Relaxed structures from a DFT study of B on Si's site at the stacking fault on (0001) in TaSi2 (P6222)

They can include metastable forms and reference structures, such as a clean host or a free molecule. Learned potentials proposed many of the starting structures, and made any amorphous part.

A guest at one site (BSi95Ta48), relaxed in r2SCAN:
144
Lattice="9.5525 0 0 -4.7762 8.2727 0 -1.1941 2.0682 26.3505" pbc="T T T"
Si 1.135 0.655 1.043
Si 5.911 0.655 1.042
Ta -1.193 2.069 1.042
Ta 3.583 2.069 1.043
Si 1.254 3.482 1.043
Si 6.03 3.482 1.042
Si -1.253 4.792 1.043
Si 3.523 4.792 1.043
Ta -3.582 6.205 1.043
Ta 1.195 6.205 1.043
Si -1.134 7.618 1.042
Si 3.642 7.618 1.042
Si 0.001 1.311 3.232
Si 4.777 1.311 3.234
Si 2.39 2.827 3.234
Si 7.166 2.826 3.233
Ta 0.001 4.137 3.233
Ta 4.777 4.137 3.232
Si -2.388 5.448 3.233
Si 2.388 5.447 3.235
Si 0.002 6.963 3.232
Si 4.778 6.962 3.234
Ta -2.387 8.273 3.232
Ta 2.389 8.273 3.231
Si 3.641 0.658 5.425
Si 8.418 0.657 5.422
Ta 1.194 2.07 5.419
Ta 5.97 2.071 5.421
Si -1.252 3.483 5.423
Si 3.525 3.483 5.426
Si 1.254 4.788 5.428
Si 6.03 4.792 5.423
Ta -1.194 6.207 5.418
Ta 3.583 6.205 5.421
Si -3.641 7.623 5.424
Si 1.136 7.619 5.421
Si 1.14 0.665 7.618
Si 5.911 0.661 7.61
Ta -1.192 2.071 7.613
Ta 3.583 2.073 7.621
Si 1.268 3.471 7.625
Si 6.02 3.483 7.624
Si -1.255 4.797 7.61
Si 3.532 4.795 7.623
Ta -3.581 6.209 7.61
Ta 1.197 6.206 7.612
Si -1.135 7.615 7.612
Si 3.649 7.616 7.612
Si 0.013 1.295 9.799
Si 4.778 1.276 9.786
Si 7.166 2.851 9.79
Ta 0.002 4.139 9.804
Si -2.396 5.422 9.793
Si 2.394 5.428 9.787
Si -0.003 6.985 9.793
Si 4.778 6.987 9.796
Ta -2.382 8.273 9.813
Ta 2.394 8.276 9.804
Si 2.435 2.875 9.865
Ta 4.76 4.11 9.857
Ta 5.952 2.098 11.927
B 3.528 3.233 11.862
Ta -1.197 6.204 11.937
Ta 3.581 6.184 11.94
Si 3.59 0.941 11.999
Ta 1.212 2.095 11.951
Si -1.206 3.347 11.99
Si 1.228 4.92 11.978
Si 5.965 4.92 12.007
Si -3.586 7.478 11.994
Si 1.179 7.48 11.987
Si 3.59 9.074 11.99
Ta 2.406 4.113 14.149
Si 2.388 1.346 14.22
Si 7.159 1.349 14.211
Si -0.003 2.782 14.219
Si 4.737 2.804 14.157
Ta -2.386 4.133 14.203
Si 0.012 5.48 14.211
Si 4.768 5.468 14.206
Si -2.388 6.924 14.213
Si 2.383 6.917 14.216
Ta -0.005 8.272 14.193
Ta 4.771 8.269 14.199
Si -1.22 3.368 16.436
Si 3.56 3.368 16.418
Si 1.224 4.89 16.418
Si 5.987 4.899 16.428
Si -3.607 7.5 16.433
Si 1.169 7.502 16.431
Si -1.17 9.04 16.429
Si 3.603 9.039 16.433
Ta 1.192 2.067 16.485
Ta 5.965 2.068 16.473
Ta -1.192 6.199 16.481
Ta 3.581 6.202 16.481
Si 2.459 2.727 18.63
Si 7.228 2.725 18.631
Ta -0.001 4.135 18.628
Ta 4.775 4.133 18.63
Si -2.458 5.544 18.632
Si 2.317 5.542 18.631
Si 0.068 6.86 18.632
Si 4.843 6.86 18.634
Ta -2.39 8.271 18.628
Ta 2.386 8.271 18.629
Si -4.846 9.681 18.635
Si -0.068 9.681 18.63
Si -0.056 2.72 20.819
Si 4.72 2.718 20.819
Ta 2.388 4.135 20.824
Ta 7.164 4.135 20.823
Si 0.056 5.55 20.82
Si 4.832 5.55 20.819
Si -2.444 6.855 20.819
Si 2.332 6.855 20.819
Ta -4.776 8.271 20.824
Ta 0 8.271 20.823
Si -2.332 9.688 20.818
Si 2.444 9.687 20.82
Ta 1.194 2.068 23.015
Ta 5.97 2.067 23.016
Si -1.194 3.378 23.013
Si 3.583 3.378 23.013
Si 1.194 4.894 23.013
Si 5.97 4.894 23.013
Ta -1.194 6.204 23.016
Ta 3.582 6.204 23.016
Si -3.581 7.514 23.013
Si 1.194 7.514 23.013
Si -1.194 9.03 23.013
Si 3.582 9.03 23.013
Si 2.447 2.725 25.203
Si 7.223 2.724 25.204
Ta -0.001 4.137 25.204
Ta 4.776 4.137 25.204
Si -2.447 5.55 25.204
Si 2.329 5.549 25.204
Si 0.058 6.861 25.204
Si 4.835 6.861 25.203
Ta -2.389 8.273 25.204
Ta 2.388 8.273 25.203
Si -4.835 9.686 25.204
Si -0.059 9.685 25.204

A guest at one site (BSi95Ta48), relaxed in r2SCAN:
144
Lattice="9.5525 0 0 -4.7762 8.2727 0 -1.1941 2.0682 26.3505" pbc="T T T"
Si 1.136 0.656 1.038
Si 5.912 0.656 1.038
Ta -1.193 2.069 1.039
Ta 3.583 2.069 1.039
Si 1.254 3.482 1.038
Si 6.03 3.482 1.038
Si -1.253 4.792 1.038
Si 3.523 4.792 1.039
Ta -3.581 6.206 1.039
Ta 1.195 6.206 1.038
Si -1.134 7.619 1.038
Si 3.642 7.619 1.039
Si 0 1.311 3.23
Si 4.776 1.311 3.23
Si 2.388 2.825 3.231
Si 7.165 2.826 3.23
Ta 0 4.136 3.229
Ta 4.776 4.136 3.229
Si -2.388 5.447 3.23
Si 2.388 5.447 3.23
Si 0.001 6.962 3.231
Si 4.777 6.962 3.231
Ta -2.388 8.273 3.229
Ta 2.388 8.273 3.229
Si 3.64 0.656 5.423
Si 8.416 0.656 5.421
Ta 1.194 2.068 5.419
Ta 5.969 2.069 5.419
Si -1.253 3.482 5.421
Si 3.523 3.482 5.422
Si 1.252 4.791 5.422
Si 6.028 4.792 5.42
Ta -1.194 6.206 5.418
Ta 3.581 6.205 5.418
Si -3.641 7.62 5.422
Si 1.135 7.62 5.423
Si 1.135 0.66 7.621
Si 5.903 0.663 7.62
Ta -1.192 2.068 7.614
Ta 3.58 2.07 7.616
Si 1.255 3.476 7.615
Si 6.029 3.477 7.612
Si -1.255 4.795 7.611
Si 3.522 4.796 7.612
Ta -3.583 6.206 7.613
Ta 1.192 6.205 7.614
Si -1.139 7.615 7.616
Si 3.641 7.616 7.611
Si 0.008 1.3 9.813
Si 4.759 1.284 9.814
Si 2.379 2.841 9.813
Si 7.163 2.845 9.793
Ta -0.001 4.14 9.812
Ta 4.772 4.132 9.812
Si -2.39 5.422 9.793
Si 2.388 5.42 9.794
Si -0.002 6.989 9.799
Si 4.776 6.992 9.794
Ta -2.385 8.275 9.826
Ta 2.391 8.279 9.811
Ta 5.97 2.065 11.945
Ta -1.196 6.202 11.946
Ta 3.58 6.201 11.945
Ta 1.208 2.051 12
Si -1.204 3.337 11.996
Si 3.57 3.329 12.011
Si 1.208 4.93 12.001
Si 5.982 4.927 11.999
Si -3.592 7.466 11.999
Si 1.182 7.48 11.996
Si 3.595 9.064 12.006
Si -1.241 9.097 12.113
B 2.343 1.192 14.244
Si 7.174 1.358 14.223
Si -0.009 2.803 14.222
Si 4.764 2.78 14.223
Ta -2.388 4.138 14.207
Ta 2.391 4.126 14.206
Si 0.007 5.493 14.222
Si 4.784 5.491 14.222
Si 2.386 6.918 14.223
Si -2.372 7.009 14.222
Ta -4.733 8.3 14.207
Ta 0.014 8.272 14.205
Si -1.231 9.08 16.315
Ta 1.214 2.051 16.425
Si -1.215 3.364 16.434
Si 3.561 3.358 16.42
Si 1.224 4.907 16.429
Si 5.998 4.903 16.431
Si -3.602 7.489 16.432
Si 1.166 7.51 16.435
Si 3.61 9.04 16.424
Ta 5.974 2.068 16.483
Ta -1.194 6.203 16.48
Ta 3.582 6.204 16.481
Si 2.45 2.727 18.612
Si 7.234 2.726 18.633
Ta 0.002 4.139 18.621
Ta 4.774 4.135 18.623
Si -2.454 5.543 18.631
Si 2.321 5.546 18.63
Si 0.067 6.872 18.626
Si 4.847 6.865 18.631
Ta -2.384 8.275 18.608
Ta 2.393 8.275 18.624
Si -4.831 9.684 18.612
Si -0.081 9.67 18.609
Si -0.054 2.72 20.811
Si 4.721 2.714 20.805
Ta -2.386 4.138 20.819
Ta 2.39 4.135 20.815
Si 0.059 5.553 20.813
Si 4.835 5.551 20.815
Si -2.441 6.861 20.809
Si 2.334 6.858 20.815
Ta -4.773 8.276 20.815
Ta 0.003 8.273 20.819
Si -2.331 9.687 20.807
Si 2.448 9.688 20.814
Ta 1.196 2.069 23.009
Ta 5.971 2.068 23.009
Si -1.191 3.379 23.007
Si 3.585 3.378 23.005
Si 1.196 4.894 23.007
Si 5.971 4.895 23.008
Ta -1.193 6.205 23.01
Ta 3.584 6.205 23.01
Si -3.58 7.515 23.006
Si 1.196 7.516 23.008
Si -1.194 9.032 23.007
Si 3.585 9.031 23.008
Si 2.448 2.725 25.198
Si 7.224 2.725 25.198
Ta 0.001 4.138 25.198
Ta 4.776 4.138 25.199
Si -2.446 5.55 25.199
Si 2.33 5.55 25.199
Si 0.059 6.861 25.198
Si 4.836 6.862 25.199
Ta -2.388 8.274 25.199
Ta 2.389 8.274 25.199
Si -4.833 9.687 25.199
Si -0.058 9.686 25.198

A guest at one site (BSi95Ta48), relaxed in r2SCAN:
144
Lattice="9.5525 0 0 -4.7762 8.2727 0 -1.1941 2.0682 26.3505" pbc="T T T"
Si 1.133 0.655 1.046
Si 5.911 0.655 1.045
Ta -1.194 2.068 1.046
Ta 3.581 2.068 1.045
Si 1.252 3.481 1.046
Si 6.029 3.48 1.045
Si -1.254 4.791 1.046
Si 3.522 4.791 1.044
Ta -3.582 6.205 1.047
Ta 1.193 6.205 1.045
Si -1.136 7.617 1.045
Si 3.642 7.616 1.047
Si -0.001 1.31 3.239
Si 4.774 1.308 3.235
Si 2.386 2.823 3.237
Si 7.165 2.826 3.237
Ta -0.002 4.133 3.236
Ta 4.775 4.135 3.233
Si -2.39 5.445 3.237
Si 2.387 5.446 3.232
Si -0.002 6.959 3.234
Si 4.781 6.964 3.242
Ta -2.39 8.271 3.234
Ta 2.388 8.272 3.235
Si 3.631 0.652 5.426
Si 8.413 0.663 5.435
Ta 1.193 2.063 5.431
Ta 5.967 2.069 5.418
Si -1.249 3.47 5.441
Si 3.524 3.483 5.421
Si 1.251 4.788 5.422
Si 6.026 4.792 5.427
Ta -1.197 6.201 5.422
Ta 3.579 6.207 5.417
Si -3.641 7.634 5.446
Si 1.131 7.619 5.421
Si 5.905 0.66 7.604
Ta 3.581 2.069 7.605
Si 1.255 3.478 7.607
Si 6.036 3.47 7.615
Si -1.257 4.794 7.615
Si 3.525 4.8 7.609
Ta 1.189 6.207 7.606
Ta 5.967 6.207 7.621
Si -1.149 7.616 7.615
Si 3.639 7.61 7.604
Si 1.076 0.696 7.705
Ta -1.178 2.052 7.67
B 0.01 1.257 9.775
Si 4.777 1.289 9.782
Si 2.372 2.835 9.763
Si 7.175 2.838 9.802
Ta -0.001 4.102 9.795
Ta 4.775 4.146 9.799
Si -2.388 5.423 9.79
Si 2.389 5.426 9.778
Si -0.004 6.991 9.784
Si 4.773 7.106 9.788
Ta -2.4 8.295 9.811
Ta 2.396 8.292 9.783
Ta 1.175 2.041 11.869
Ta 5.967 2.065 11.934
Ta -1.189 6.203 11.935
Ta 3.585 6.202 11.923
Si 3.644 9.083 11.886
Si -1.202 3.338 11.985
Si 3.561 3.337 11.978
Si 1.204 4.924 11.979
Si 5.979 4.927 11.984
Si -3.589 7.47 11.985
Si 1.193 7.482 11.976
Si -1.183 9.064 11.986
Si 7.18 1.341 14.194
Si 2.381 1.359 14.193
Si 0.009 2.773 14.197
Si 4.772 2.784 14.214
Ta -2.384 4.133 14.196
Ta 2.39 4.136 14.198
Si 0.009 5.482 14.213
Si 4.779 5.487 14.213
Si -2.392 6.921 14.215
Si 2.391 6.922 14.206
Ta 0 8.27 14.196
Ta 4.775 8.272 14.186
Si -1.212 3.365 16.43
Si 3.56 3.369 16.434
Si 1.221 4.903 16.434
Si 5.996 4.902 16.434
Si -3.605 7.507 16.431
Si 1.174 7.506 16.431
Si -1.171 9.039 16.429
Si 3.607 9.037 16.428
Ta 1.197 2.066 16.479
Ta 5.975 2.065 16.477
Ta -1.192 6.203 16.482
Ta 3.584 6.204 16.483
Si 2.457 2.726 18.634
Si 7.234 2.727 18.632
Ta 0 4.136 18.631
Ta 4.777 4.136 18.631
Si -2.455 5.546 18.635
Si 2.321 5.546 18.635
Si 0.07 6.863 18.634
Si 4.847 6.863 18.635
Ta -2.388 8.272 18.631
Ta 2.389 8.273 18.631
Si -4.844 9.681 18.633
Si -0.067 9.681 18.632
Si -0.055 2.72 20.821
Si 4.721 2.72 20.821
Ta -2.387 4.136 20.825
Ta 2.389 4.136 20.826
Si 0.057 5.552 20.822
Si 4.833 5.552 20.822
Si -2.443 6.857 20.822
Si 2.333 6.857 20.822
Ta -4.775 8.272 20.826
Ta 0.001 8.273 20.825
Si -2.331 9.688 20.822
Si 2.445 9.688 20.821
Ta 1.194 2.068 23.019
Ta 5.971 2.068 23.018
Si -1.194 3.378 23.015
Si 3.583 3.378 23.015
Si 1.194 4.894 23.015
Si 5.971 4.893 23.015
Ta -1.194 6.204 23.018
Ta 3.582 6.204 23.018
Si -3.582 7.515 23.015
Si 1.195 7.515 23.015
Si -1.194 9.03 23.015
Si 3.582 9.03 23.015
Si 2.446 2.724 25.206
Si 7.223 2.724 25.207
Ta -0.001 4.137 25.206
Ta 4.775 4.137 25.206
Si -2.447 5.549 25.207
Si 2.329 5.549 25.206
Si 0.058 6.86 25.206
Si 4.834 6.86 25.207
Ta -2.389 8.273 25.206
Ta 2.387 8.273 25.206
Si -4.835 9.685 25.207
Si -0.059 9.685 25.206

A guest at one site (BSi95Ta48), relaxed in r2SCAN:
144
Lattice="9.5525 0 0 -4.7762 8.2727 0 -1.1941 2.0682 26.3505" pbc="T T T"
Si 1.126 0.651 1.038
Ta 3.616 2.089 1.039
Ta 8.338 2.068 1.027
Si 1.255 3.483 1.032
B 6.033 3.485 1.036
Si -1.341 4.741 1.038
Si 3.544 4.785 1.02
Ta 1.188 6.202 1.039
Si -1.133 7.62 1.045
Si 3.64 7.617 1.038
Si 5.915 0.677 1.057
Ta 5.96 6.188 1.051
Si 7.108 2.856 3.126
Si -0.009 1.32 3.214
Si 4.777 1.307 3.219
Si 2.389 2.826 3.213
Ta -0.001 4.136 3.209
Ta 4.8 4.126 3.159
Si -2.386 5.447 3.222
Si 2.399 5.442 3.213
Si -0.002 6.957 3.219
Si 4.775 6.963 3.223
Ta -2.392 8.274 3.221
Ta 2.387 8.271 3.221
Si 3.644 0.656 5.405
Si 8.416 0.662 5.401
Ta 1.197 2.071 5.399
Ta 5.975 2.07 5.389
Si -1.265 3.472 5.382
Si 3.536 3.484 5.386
Si 1.252 4.791 5.401
Si 6.02 4.789 5.392
Ta -1.197 6.205 5.403
Ta 3.581 6.206 5.402
Si -3.643 7.62 5.406
Si 1.136 7.616 5.406
Si 1.135 0.662 7.592
Si 5.912 0.662 7.589
Ta -1.193 2.07 7.593
Ta 3.584 2.07 7.591
Si 1.255 3.477 7.589
Si 6.03 3.476 7.587
Si -1.254 4.79 7.584
Si 3.522 4.794 7.59
Ta -3.582 6.204 7.592
Ta 1.195 6.205 7.594
Si -1.134 7.613 7.594
Si 3.643 7.615 7.591
Si 0 1.287 9.777
Si 4.777 1.287 9.776
Si 2.388 2.849 9.777
Si 7.163 2.849 9.777
Ta 0 4.136 9.789
Ta 4.777 4.136 9.79
Si -2.386 5.423 9.774
Si 2.39 5.424 9.776
Si -0.001 6.985 9.778
Si 4.776 6.985 9.777
Ta -2.388 8.273 9.791
Ta 2.388 8.273 9.791
Ta 1.194 2.067 11.932
Ta 5.97 2.067 11.932
Ta -1.194 6.203 11.932
Ta 3.582 6.203 11.932
Si -1.204 3.342 11.984
Si 3.572 3.342 11.985
Si 1.206 4.928 11.984
Si 5.983 4.928 11.984
Si -3.592 7.479 11.985
Si 1.184 7.478 11.985
Si -1.182 9.065 11.985
Si 3.594 9.065 11.985
Si 2.391 1.352 14.223
Si 7.168 1.352 14.223
Si 0 2.782 14.223
Si 4.776 2.783 14.223
Ta -2.386 4.135 14.206
Ta 2.39 4.135 14.207
Si 0.003 5.488 14.223
Si 4.78 5.488 14.223
Si -2.388 6.919 14.223
Si 2.388 6.918 14.223
Ta -4.774 8.272 14.207
Ta 0.002 8.272 14.207
Si -1.216 3.371 16.447
Si 3.561 3.371 16.447
Si 1.22 4.903 16.446
Si 5.997 4.903 16.447
Si -3.604 7.508 16.448
Si 1.172 7.507 16.447
Si -1.168 9.039 16.447
Si 3.608 9.04 16.446
Ta 1.197 2.069 16.494
Ta 5.973 2.069 16.494
Ta -1.191 6.205 16.494
Ta 3.585 6.205 16.494
Si 2.458 2.728 18.649
Si 7.234 2.728 18.648
Ta 0.001 4.137 18.644
Ta 4.777 4.138 18.646
Si 2.321 5.548 18.649
Si 0.07 6.864 18.647
Si 4.846 6.864 18.649
Ta -2.388 8.274 18.646
Ta 2.389 8.274 18.644
Si -4.843 9.684 18.648
Si -0.066 9.685 18.648
Si -2.455 5.549 18.65
Si -0.053 2.722 20.833
Si 4.72 2.723 20.836
Ta -2.388 4.138 20.84
Ta 2.392 4.138 20.841
Si 0.058 5.554 20.832
Si 4.833 5.554 20.838
Si -2.448 6.861 20.841
Si 2.336 6.858 20.837
Ta -4.773 8.274 20.839
Ta 0.002 8.275 20.838
Si -2.33 9.69 20.836
Si 2.448 9.689 20.834
Ta 1.198 2.071 23.029
Ta 5.971 2.068 23.026
Si -1.193 3.377 23.023
Si 3.591 3.39 23.043
Si 1.197 4.897 23.024
Si 5.964 4.889 23.037
Ta -1.195 6.203 23.025
Ta 3.587 6.209 23.039
Si -3.596 7.51 23.047
Si 1.193 7.518 23.023
Si -1.194 9.031 23.028
Si 3.588 9.027 23.028
Si 2.447 2.725 25.216
Si 7.223 2.723 25.206
Ta -0.001 4.134 25.206
Si -2.445 5.552 25.207
Si 2.327 5.553 25.209
Si 0.053 6.863 25.209
Ta -2.39 8.274 25.218
Ta 2.386 8.274 25.206
Si -4.831 9.674 25.215
Si -0.057 9.698 25.215
Ta 4.779 4.163 25.269
Si 4.833 6.798 25.303

A guest at one site (BSi95Ta48), relaxed in r2SCAN:
144
Lattice="9.5525 0 0 -4.7762 8.2727 0 -1.1941 2.0682 26.3505" pbc="T T T"
Si 3.525 4.728 0.938
Si 1.134 0.654 1.036
Si 5.91 0.656 1.026
Ta 3.579 2.095 0.972
Ta 8.359 2.065 1.035
Si 1.251 3.484 1.035
Si 6.032 3.485 1.032
Si -1.248 4.793 1.032
Ta -3.58 6.206 1.035
Ta 1.195 6.205 1.023
Si -1.136 7.63 1.026
Si 3.637 7.607 1.026
Si -0.001 1.308 3.218
Si 4.767 1.321 3.199
Si 2.395 2.82 3.205
Si 7.162 2.828 3.218
Ta 0.001 4.134 3.219
Ta 4.771 4.14 3.205
Si -2.387 5.449 3.218
Si 2.402 5.44 3.194
Si 0.001 6.962 3.213
Si 4.771 6.958 3.214
Ta -2.389 8.271 3.217
Ta 2.384 8.275 3.214
Si 3.641 0.656 5.403
Si 8.414 0.655 5.405
Ta 1.193 2.07 5.399
Ta 5.967 2.069 5.398
Si -1.254 3.483 5.407
Si 3.523 3.483 5.401
Si 1.257 4.795 5.398
Si 6.025 4.791 5.402
Ta -1.196 6.206 5.401
Ta 3.58 6.205 5.4
Si -3.644 7.619 5.405
Si 1.134 7.619 5.403
Si 1.133 0.66 7.593
Si 5.909 0.66 7.592
Ta 3.58 2.069 7.595
Ta 8.357 2.069 7.596
Si 1.252 3.479 7.591
Si 6.028 3.477 7.592
Si -1.255 4.797 7.594
Si 3.521 4.796 7.592
Ta 1.193 6.205 7.594
Ta 5.969 6.205 7.595
Si -1.137 7.615 7.593
Si 3.64 7.613 7.594
Si -0.002 1.287 9.78
Si 4.775 1.287 9.779
Si 2.385 2.849 9.78
Si 7.161 2.85 9.781
Ta -0.002 4.136 9.794
Ta 4.775 4.136 9.794
Si -2.39 5.423 9.78
Si 2.386 5.423 9.779
Si -0.003 6.986 9.78
Si 4.773 6.986 9.781
Ta -2.39 8.273 9.794
Ta 2.386 8.273 9.794
Ta 1.192 2.066 11.935
Ta 5.968 2.067 11.935
Ta -1.196 6.203 11.936
Ta 3.58 6.203 11.935
Si -1.206 3.342 11.988
Si 3.57 3.342 11.988
Si 1.204 4.928 11.988
Si 5.98 4.928 11.988
Si -3.594 7.479 11.988
Si 1.182 7.479 11.988
Si -1.184 9.064 11.988
Si 3.592 9.064 11.988
Si 2.389 1.352 14.226
Si 7.165 1.351 14.226
Si -0.002 2.782 14.227
Si 4.774 2.782 14.226
Ta 2.388 4.135 14.21
Ta 7.164 4.135 14.21
Si 0.001 5.488 14.227
Si 4.777 5.488 14.226
Si -2.39 6.919 14.227
Si 2.386 6.918 14.227
Ta 0 8.271 14.21
Ta 4.776 8.271 14.21
Si -1.218 3.371 16.45
Si 5.994 4.903 16.45
Si -1.17 9.039 16.448
Si 3.606 9.039 16.45
Ta 1.195 2.069 16.497
Ta 5.971 2.069 16.496
Si 3.559 3.371 16.451
Si 1.218 4.903 16.45
Ta -1.193 6.205 16.499
Ta 3.582 6.205 16.498
Si -3.607 7.507 16.45
Si 1.169 7.507 16.452
Si 7.232 2.729 18.649
Ta -0.001 4.139 18.648
Ta 4.774 4.139 18.65
Ta -2.389 8.274 18.646
Ta 2.387 8.273 18.648
Si -0.069 9.684 18.647
Si 2.456 2.73 18.653
Si -2.458 5.548 18.652
Si 2.319 5.547 18.654
Si 0.068 6.858 18.657
Si 4.845 6.862 18.652
Si -4.846 9.686 18.65
Si -0.055 2.729 20.838
Si 4.718 2.723 20.834
Ta 2.383 4.139 20.849
Ta 7.161 4.139 20.84
Si -2.443 6.858 20.838
Si 2.341 6.856 20.847
Ta -4.775 8.275 20.837
Ta 0.003 8.274 20.836
Si -2.332 9.687 20.833
Si 2.447 9.69 20.833
Si 0.069 5.543 20.858
Si 4.819 5.555 20.853
Ta 1.195 2.067 23.022
Ta 5.974 2.071 23.022
Si -1.186 3.389 23.027
Si 3.581 3.376 23.022
Si 5.97 4.896 23.028
Ta -1.193 6.204 23.034
Si -3.593 7.511 23.028
Si 1.192 7.516 23.019
Si -1.192 9.026 23.022
Si 3.584 9.032 23.018
Si 1.251 4.924 23.115
Ta 3.558 6.195 23.085
Si 2.442 2.748 25.185
Si 7.231 2.72 25.203
Ta 0.019 4.137 25.215
Ta 4.742 4.157 25.203
Si -2.449 5.551 25.21
B 2.327 5.553 25.205
Si 0.146 6.811 25.203
Si 4.814 6.854 25.222
Ta -2.383 8.271 25.203
Ta 2.398 8.257 25.191
Si -4.834 9.685 25.203
Si -0.061 9.687 25.197
